Computed properties of Ca2Pd3Pt3Al4 (Cmmm)

Ca2Pd3Pt3Al4 was modelled from CaPt3Al2 (P6/mmm; itself a constructed crystal) by replacing 50% of the Pt by Pd in an ordered pattern.

Method
The geometry is from r2SCAN (our DFT code, 500 eV cutoff) under symmetry constraints. Values from the hybrid HSE06 (our DFT code) and the machine-learned potential SevenNet-0 follow a separate relaxation.

Computing times, on virtual CPUs of a shared Intel Xeon server
Method | k-points | One run
r2SCAN (our DFT code) | 6×6×4 | 2.3 min on 1 CPU
r2SCAN (VASP) | 6×6×4 | not given
TPSS (VASP) | 6×6×4 | not given
HSEsol (our DFT code) | 6×6×4 | 2.7 min on 6 CPUs
HSE06 (our DFT code) | 6×6×4 | 2.6 min on 6 CPUs
SevenNet-0 | n/a | under 1 s on 1 CPU
One run is the wall time to compute the 12-atom cell from scratch, at fixed geometry with those k-points, plus any analysis of its bands, orbitals and charges, which differs between methods.

A machine-learned potential finds that this structure, once disturbed, distorts and gains at least 8 meV per atom. HSE06 tends to make a metal's bands too wide and its moments too large, so a GGA is often nearer to measurement. The density of states is a broadened average over interpolated bands, and can be 20% or more from the value at the Fermi level itself.

Structure
data_Ca2Pd3Pt3Al4
_symmetry_space_group_name_H-M 'Cmmm'
_symmetry_Int_Tables_number 65
_cell_length_a 5.602
_cell_length_b 9.713
_cell_length_c 7.79
_cell_angle_alpha 90
_cell_angle_beta 90
_cell_angle_gamma 90
loop_
_atom_site_label
_atom_site_fract_x
_atom_site_fract_y
_atom_site_fract_z
Al1 0 0.3336 0.2501
Ca1 0 0 0.2458
Pd1 0.25 0.25 0.5
Pt1 0.25 0.25 0
Pt2 0 0.5 0.5
Pd2 0 0.5 0

Properties
Property | r2SCAN | HSE06 | SevenNet-0
Formation energy (eV/atom) | −1.015 | −1.107 | −0.958
Volume per atom (Å³) | 17.66 | 17.71 | 18.03
Bulk modulus (GPa) | 131 | 127 | 122
Density of states within 0.4 eV of E_F (states/eV per atom) | 0.25 | 0.20 | n/a
Shear modulus (GPa) | 65 | 66 | 40

It has no band gap in r2SCAN. It has none in HSEsol or HSE06 either. With 8×8×5 k-points in place of 6×6×4, r2SCAN gives a density of states within 0.4 eV of E_F of 0.30 states/eV per atom. VdW-DF2 in the program VASP disagrees on the volume per atom, giving 19.31 Å³.

Stability
At 0 K, SevenNet-0 finds it unstable, with imaginary vibration at the zone centre (down to 33i cm⁻¹).